Relaxed crystal structures

AgAsS2 (Cm), relaxed in PBE:
{"group": "Cm", "cell": {"a": 7.204, "b": 3.719, "c": 6.936, "beta": 114.59}, "sites": [["Ag", "2a", 0, 0, 0], ["As", "2a", 0.4715, 0, 0.511], ["S", "2a", 0.1646, 0, 0.7452], ["S", "2a", 0.6273, 0, 0.2871]]}

Ge2AsS2 (R3m), relaxed in PBE:
{"group": "R3m", "cell": {"a": 3.775, "c": 53.036}, "sites": [["As", "3a", 0, 0, 0], ["As", "3a", 0, 0, 0.6916], ["Ge", "3a", 0, 0, 0.3983], ["S", "3a", 0, 0, 0.0883], ["Ge", "3a", 0, 0, 0.7971], ["S", "3a", 0, 0, 0.4876], ["Ge", "3a", 0, 0, 0.1968], ["S", "3a", 0, 0, 0.8873], ["Ge", "3a", 0, 0, 0.5965], ["S", "3a", 0, 0, 0.2868]]}

NaAsS2 (C2/c), relaxed in PBE:
{"group": "C2/c", "cell": {"a": 7.929, "b": 8.488, "c": 6.57, "beta": 122.03}, "sites": [["Na", "4e", 0, 0.1379, 0.25], ["As", "4e", 0, 0.5796, 0.25], ["S", "8f", 0.2138, 0.4128, 0.2258]]}

AgAsS2 (P21/c), relaxed in PBE:
{"group": "P2_1/c", "cell": {"a": 6.218, "b": 5.271, "c": 11.596, "beta": 94.94}, "sites": [["As", "4e", 0.1921, 0.7625, 0.2846], ["S", "4e", 0.1836, 0.2037, 0.2404], ["S", "4e", 0.2599, 0.7768, 0.4753], ["Ag", "4e", 0.3267, 0.2831, 0.538]]}
